Relaxed point defects in K12BaY13BiS25 (P1)

Each is one defect in a periodic cell, named by the atoms that it adds and removes. Nearby atoms may have rearranged, and its site needn't be the most stable one. Unless it was free, the lattice is the bulk crystal's, which may come from another functional.

One S vacancy (Ba2Bi2K24S49Y26), relaxed in r2SCAN:
103
Lattice="9.6037 -1.3858 -10.9975 9.5986 8.329 -21.9964 -6.3705 13.8769 21.9962" pbc="T T T"
S 15.238 8.656 -25.309
S 14.5 6.479 -21.977
K 9.598 8.24 -21.867
Y 13.73 8.811 -20.668
S 11.513 7.653 -19.408
Bi 13.18 11.376 -19.176
K 8.827 6.178 -18.529
Y 10.719 10.001 -18.13
K 11.007 3.092 -17.66
K 12.63 14.182 -17.684
Y 13.009 6.738 -17.278
S 8.524 8.872 -16.844
S 9.988 12.393 -16.763
S 10.782 5.623 -16.019
S 12.231 9.051 -15.903
Y 7.796 11.22 -15.578
Y 10.021 7.903 -14.721
Ba 11.985 11.8 -14.413
S 7.826 6.759 -13.502
S 9.336 10.278 -13.425
S 11.621 14.512 -12.77
S 10.015 3.414 -12.74
Y 7.077 9.074 -12.177
K 8.961 12.988 -11.754
Y 9.29 5.782 -11.361
Y 10.91 16.859 -11.364
S 6.334 11.387 -10.931
S 7.128 4.618 -10.137
S 8.763 15.727 -10.12
S 8.545 8.108 -10.05
S 10.183 19.191 -10.042
S 9.27 1.299 -9.274
K 4.585 3.13 -9.344
S 10.876 12.396 -9.274
K 6.206 14.236 -9.341
Y 6.346 6.938 -8.814
Y 7.974 18.045 -8.808
K 8.199 10.859 -8.388
Y 8.57 3.637 -7.978
Y 10.191 14.723 -7.985
S 4.154 5.798 -7.572
S 5.78 16.906 -7.574
S 5.608 9.221 -7.508
S 6.386 2.482 -6.726
S 7.804 5.957 -6.666
S 8.019 13.588 -6.73
S 9.436 17.058 -6.669
K 3.854 0.806 -5.755
K 5.491 11.89 -5.736
Y 5.599 4.797 -5.452
Y 7.224 15.899 -5.456
K 7.52 8.68 -4.995
K 9.127 19.789 -4.999
S 3.376 3.64 -4.193
S 5.001 14.737 -4.199
S 4.855 7.127 -4.133
S 6.471 18.229 -4.137
S 7.047 3.838 -3.277
S 7.267 11.423 -3.302
S 8.665 14.939 -3.275
Y 2.66 6.006 -2.891
Y 4.273 17.101 -2.9
K 4.601 9.798 -2.43
K 6.21 20.899 -2.43
Y 4.877 2.676 -2.024
Y 6.493 13.777 -2.027
K 6.79 6.562 -1.631
S 1.893 8.309 -1.574
K 8.394 17.661 -1.637
S 3.512 19.397 -1.56
S 2.619 1.489 -0.89
S 4.224 12.59 -0.9
S 4.104 5.02 -0.796
S 5.704 16.115 -0.798
S 6.526 9.266 0.025
K 1.604 11.018 0.126
Y 3.462 14.944 0.426
Y 1.884 3.866 0.475
K 3.835 7.685 0.938
K 5.427 18.757 0.951
Y 5.75 11.601 1.332
S 1.11 6.216 1.76
S 3.535 10.441 2.588
Bi 5.152 14.201 2.795
K 0.844 8.942 3.449
Y 2.727 12.777 3.867
Y 5.025 9.512 4.717
S 0.54 11.644 5.157
S 2.012 15.172 5.241
S 2.8 8.394 5.968
S 4.246 11.827 6.095
Y -0.182 13.992 6.422
K 0.07 6.847 6.815
K 1.684 17.952 6.824
Y 2.04 10.667 7.279
Ba 3.997 14.571 7.599
S -0.145 9.517 8.507
S 1.358 13.045 8.577
Y -0.894 11.842 9.827
K 0.979 15.758 10.245
S -1.647 14.161 11.068
K 0.226 13.634 13.606
S -2.378 12.011 14.486
